Relaxed structures: P-3m1 ZrTe2(0001) on Pn-3m SiC2N4(100)

10 cells of ZrTe2(0001) on 3 of SiC2N4(100), with [1-100] along [010]; the film is strained by −0.1% and −3.9% in the plane and +1.7% along its normal. The learned potential PET-MAD placed the film on the substrate, for up to three pairs of terminations. DFT then relaxed up to 6 Å on each side of the interface, with the rest of the substrate held and the rest of the film rigid, and the same atoms of each slab alone.

The interface (36 C, 72 N, 18 Si, 40 Te and 20 Zr atoms), relaxed in r2SCAN+rVV10:
186
Lattice="6.6394 0 0 0 19.9182 0 0 0 44.8" pbc="T T F"
N 6.25 0.354 6.74
N 6.25 6.994 6.74
N 6.25 13.633 6.74
C 5.962 1.147 7.551
C 5.962 7.786 7.551
C 5.962 14.426 7.551
N 5.722 2.094 8.42
N 5.722 8.734 8.42
N 5.722 15.373 8.42
Si 4.474 2.384 9.37
Si 4.474 9.023 9.37
Si 4.474 15.663 9.37
N 3.151 1.415 9.601
N 3.151 8.054 9.601
N 3.151 14.694 9.601
C 2.099 1.264 10.193
N 4.364 3.817 10.229
C 2.099 7.904 10.193
N 4.364 10.457 10.229
C 2.099 14.543 10.193
N 4.364 17.096 10.229
C 5.108 4.778 10.374
C 5.108 11.418 10.374
C 5.108 18.057 10.374
N 5.747 5.762 10.558
N 5.747 12.401 10.558
N 5.747 19.041 10.558
N 1.057 1.089 10.749
N 1.057 7.728 10.749
N 1.057 14.368 10.749
Si 0.055 0.045 11.63
Si 0.055 6.684 11.63
Si 0.055 13.323 11.63
N 5.674 0.966 12.559
N 0.966 5.673 12.559
N 5.674 7.605 12.559
N 0.966 12.313 12.559
N 5.674 14.245 12.559
N 0.966 18.952 12.559
C 4.98 1.66 13.253
C 1.66 4.98 13.253
C 4.98 8.299 13.253
C 1.66 11.619 13.253
C 4.98 14.939 13.253
C 1.66 18.258 13.253
N 4.286 2.354 13.947
N 2.354 4.286 13.947
N 4.286 8.993 13.947
N 2.354 10.925 13.947
N 4.286 15.633 13.947
N 2.354 17.564 13.947
Si 3.32 3.32 14.913
Si 3.32 9.959 14.913
Si 3.32 16.599 14.913
N 2.354 2.354 15.879
N 4.286 4.286 15.879
N 2.354 8.993 15.879
N 4.286 10.925 15.879
N 2.354 15.633 15.879
N 4.286 17.564 15.879
C 1.66 1.66 16.573
C 4.98 4.98 16.573
C 1.66 8.299 16.573
C 4.98 11.619 16.573
C 1.66 14.939 16.573
C 4.98 18.258 16.573
N 0.966 0.966 17.267
N 5.674 5.673 17.267
N 0.966 7.605 17.267
N 5.674 12.313 17.267
N 0.966 14.245 17.267
N 5.674 18.952 17.267
Si 0 0 18.233
Si 0 6.639 18.233
Si 0 13.279 18.233
N 5.674 0.966 19.198
N 0.966 5.673 19.198
N 5.674 7.605 19.198
N 0.966 12.313 19.198
N 5.674 14.245 19.198
N 0.966 18.952 19.198
C 4.98 1.66 19.892
C 1.66 4.98 19.892
C 4.98 8.299 19.892
C 1.66 11.619 19.892
C 4.98 14.939 19.892
C 1.66 18.258 19.892
N 4.286 2.354 20.586
N 2.354 4.286 20.586
N 4.286 8.993 20.586
N 2.354 10.925 20.586
N 4.286 15.633 20.586
N 2.354 17.564 20.586
Si 3.094 9.726 21.496
Si 3.372 16.648 21.546
Si 3.289 3.286 21.576
N 1.942 8.643 22.066
N 2.266 2.242 22.422
N 2.348 15.612 22.403
N 4.345 17.575 22.547
N 4.265 4.244 22.578
C 1.326 15.112 22.72
N 3.896 10.478 22.794
C 1.131 8.287 22.883
C 4.454 11.533 22.882
N 4.981 12.637 22.935
N 0.237 14.608 23.001
C 1.636 1.599 23.218
C 5.014 18.203 23.325
C 4.826 4.937 23.382
Si 6.518 13.041 23.38
N 0.255 7.912 23.639
N 0.92 0.96 23.965
N 0.855 11.896 23.956
N 5.664 18.869 24.103
N 5.376 5.661 24.195
N 1.615 5.659 24.433
Si 0.195 6.454 24.516
N 1.817 18.298 24.461
C 1.979 11.984 24.585
Si 0.576 19.357 24.594
C 2.097 4.535 24.789
C 2.031 17.108 24.871
N 2.628 3.525 25.085
N 2.996 11.973 25.165
N 2.31 16.015 25.218
Te 0.244 7.575 27.198
Te 0.311 19.64 27.343
Te 3.643 1.716 27.407
Te 0.281 3.669 27.383
Te 3.622 5.662 27.396
Te 3.635 9.736 27.362
Te 0.282 11.747 27.419
Te 3.629 13.747 27.501
Te 0.292 15.667 27.495
Te 3.67 17.637 27.521
Zr 4.652 7.685 29.139
Zr 1.383 9.726 29.105
Zr 1.419 1.766 29.196
Zr 4.698 3.702 29.217
Zr 1.377 5.664 29.165
Zr 4.685 11.709 29.229
Zr 1.393 13.704 29.271
Zr 1.411 17.635 29.265
Zr 4.686 19.669 29.258
Zr 4.71 15.671 29.356
Te 2.42 7.7 30.916
Te 5.801 9.64 30.942
Te 5.823 1.736 31.023
Te 2.458 3.73 31.016
Te 5.783 5.737 30.977
Te 2.436 11.613 31.008
Te 2.45 19.683 31.02
Te 5.793 13.636 31.105
Te 2.449 15.675 31.115
Te 5.818 17.721 31.08
Te 3.535 1.73 34.224
Te 0.215 3.722 34.224
Te 3.535 5.713 34.224
Te 0.215 7.705 34.224
Te 3.535 9.697 34.224
Te 0.215 11.689 34.224
Te 3.535 13.681 34.224
Te 0.215 15.673 34.224
Te 3.535 17.664 34.224
Te 0.215 19.656 34.224
Zr 1.301 1.722 36.028
Zr 4.621 3.714 36.028
Zr 1.301 5.706 36.028
Zr 4.621 7.698 36.028
Zr 1.301 9.689 36.028
Zr 4.621 11.681 36.028
Zr 1.301 13.673 36.028
Zr 4.621 15.665 36.028
Zr 1.301 17.657 36.028
Zr 4.621 19.648 36.028
Te 5.706 1.73 37.837
Te 2.387 3.722 37.837
Te 5.706 5.714 37.837
Te 2.387 7.706 37.837
Te 5.706 9.698 37.837
Te 2.387 11.689 37.837
Te 5.706 13.681 37.837
Te 2.387 15.673 37.837
Te 5.706 17.665 37.837
Te 2.387 19.657 37.837

The slab of Pn-3m SiC2N4(100) alone (36 C, 72 N and 18 Si atoms), relaxed in r2SCAN+rVV10:
126
Lattice="6.6394 0 0 0 19.9182 0 0 0 32" pbc="T T F"
N 6.25 0.354 6.555
N 6.25 6.994 6.555
N 6.25 13.633 6.555
C 5.962 1.147 7.366
C 5.962 7.786 7.366
C 5.962 14.426 7.366
N 5.722 2.094 8.235
N 5.722 8.734 8.235
N 5.722 15.373 8.235
Si 4.474 2.384 9.185
Si 4.474 9.023 9.185
Si 4.474 15.663 9.185
N 3.151 1.415 9.416
N 3.151 8.054 9.416
N 3.151 14.694 9.416
C 2.099 1.264 10.008
N 4.364 3.817 10.044
C 2.099 7.904 10.008
N 4.364 10.457 10.044
C 2.099 14.543 10.008
N 4.364 17.096 10.044
C 5.108 4.778 10.189
C 5.108 11.418 10.189
C 5.108 18.057 10.189
N 5.747 5.762 10.373
N 5.747 12.401 10.373
N 5.747 19.041 10.373
N 1.057 1.089 10.564
N 1.057 7.728 10.564
N 1.057 14.368 10.564
Si 0.055 0.045 11.445
Si 0.055 6.684 11.445
Si 0.055 13.323 11.445
N 5.674 0.966 12.374
N 0.966 5.673 12.374
N 5.674 7.605 12.374
N 0.966 12.313 12.374
N 5.674 14.245 12.374
N 0.966 18.952 12.374
C 4.98 1.66 13.068
C 1.66 4.98 13.068
C 4.98 8.299 13.068
C 1.66 11.619 13.068
C 4.98 14.939 13.068
C 1.66 18.258 13.068
N 4.286 2.354 13.762
N 2.354 4.286 13.762
N 4.286 8.993 13.762
N 2.354 10.925 13.762
N 4.286 15.633 13.762
N 2.354 17.564 13.762
Si 3.32 3.32 14.728
Si 3.32 9.959 14.728
Si 3.32 16.599 14.728
N 2.354 2.354 15.694
N 4.286 4.286 15.694
N 2.354 8.993 15.694
N 4.286 10.925 15.694
N 2.354 15.633 15.694
N 4.286 17.564 15.694
C 1.66 1.66 16.388
C 4.98 4.98 16.388
C 1.66 8.299 16.388
C 4.98 11.619 16.388
C 1.66 14.939 16.388
C 4.98 18.258 16.388
N 0.966 0.966 17.082
N 5.674 5.673 17.082
N 0.966 7.605 17.082
N 5.674 12.313 17.082
N 0.966 14.245 17.082
N 5.674 18.952 17.082
Si 0 0 18.047
Si 0 6.639 18.047
Si 0 13.279 18.047
N 5.674 0.966 19.013
N 0.966 5.673 19.013
N 5.674 7.605 19.013
N 0.966 12.313 19.013
N 5.674 14.245 19.013
N 0.966 18.952 19.013
C 4.98 1.66 19.707
C 1.66 4.98 19.707
C 4.98 8.299 19.707
C 1.66 11.619 19.707
C 4.98 14.939 19.707
C 1.66 18.258 19.707
N 4.286 2.354 20.401
N 2.354 4.286 20.401
N 4.286 8.993 20.401
N 2.354 10.925 20.401
N 4.286 15.633 20.401
N 2.354 17.564 20.401
Si 2.958 16.226 21.221
Si 3.064 3.054 21.302
N 1.693 15.156 21.283
Si 3.336 9.988 21.385
N 1.952 1.845 21.765
C 1.213 14.159 21.786
N 0.618 13.206 22.223
C 1.534 0.877 22.326
N 2.318 8.945 22.281
N 4.235 10.889 22.444
C 1.484 8.186 22.647
N 3.765 3.739 22.687
N 3.534 16.97 22.672
C 4.327 17.847 22.813
N 1.133 19.762 22.836
C 4.495 4.653 22.95
N 5.127 18.791 22.944
N 0.574 7.448 23.011
N 5.191 5.619 23.219
C 4.892 11.529 23.232
Si 0.103 18.57 23.259
Si 0.169 5.93 23.483
Si 0.233 13.178 23.94
N 0.642 17.18 23.896
N 5.546 12.127 24.049
C 0.215 16.007 24.044
N 1.237 4.895 24.089
N 3.373 14.298 24.083
N 6.468 14.9 24.183
C 1.046 3.64 24.393
C 2.521 13.589 24.489
N 0.942 2.503 24.644
N 1.547 12.817 24.869

The strained slab of P-3m1 ZrTe2(0001) alone (40 Te and 20 Zr atoms), relaxed in r2SCAN+rVV10:
60
Lattice="6.6394 0 0 0 19.9182 0 0 0 24" pbc="T T F"
Te 3.701 1.851 6.755
Te 0.381 3.843 6.755
Te 3.701 5.835 6.755
Te 0.381 7.827 6.755
Te 3.701 9.819 6.755
Te 0.381 11.81 6.755
Te 3.7 13.802 6.755
Te 0.381 15.794 6.756
Te 3.701 17.786 6.755
Te 0.382 19.778 6.755
Zr 1.463 1.843 8.565
Zr 4.782 3.834 8.566
Zr 1.463 5.826 8.565
Zr 4.782 7.817 8.566
Zr 1.462 9.81 8.565
Zr 4.781 11.801 8.565
Zr 1.463 13.793 8.566
Zr 4.783 15.784 8.567
Zr 1.463 17.777 8.565
Zr 4.782 19.768 8.565
Te 5.871 1.857 10.369
Te 2.551 3.848 10.369
Te 5.87 5.84 10.369
Te 2.552 7.832 10.369
Te 5.87 9.824 10.369
Te 2.552 11.815 10.37
Te 5.87 13.807 10.37
Te 2.551 15.799 10.369
Te 5.871 17.79 10.369
Te 2.552 19.783 10.369
Te 3.624 1.851 13.633
Te 0.305 3.842 13.633
Te 3.624 5.834 13.633
Te 0.305 7.826 13.633
Te 3.624 9.818 13.633
Te 0.305 11.81 13.633
Te 3.624 13.802 13.633
Te 0.305 15.793 13.633
Te 3.624 17.785 13.633
Te 0.305 19.777 13.633
Zr 1.391 1.843 15.437
Zr 4.71 3.835 15.437
Zr 1.391 5.827 15.437
Zr 4.71 7.818 15.437
Zr 1.391 9.81 15.437
Zr 4.71 11.802 15.437
Zr 1.391 13.794 15.437
Zr 4.71 15.786 15.437
Zr 1.391 17.777 15.437
Zr 4.71 19.769 15.437
Te 5.796 1.851 17.245
Te 2.476 3.843 17.245
Te 5.796 5.835 17.245
Te 2.476 7.826 17.245
Te 5.796 9.818 17.245
Te 2.476 11.81 17.245
Te 5.796 13.802 17.245
Te 2.476 15.794 17.245
Te 5.796 17.786 17.245
Te 2.476 19.777 17.245
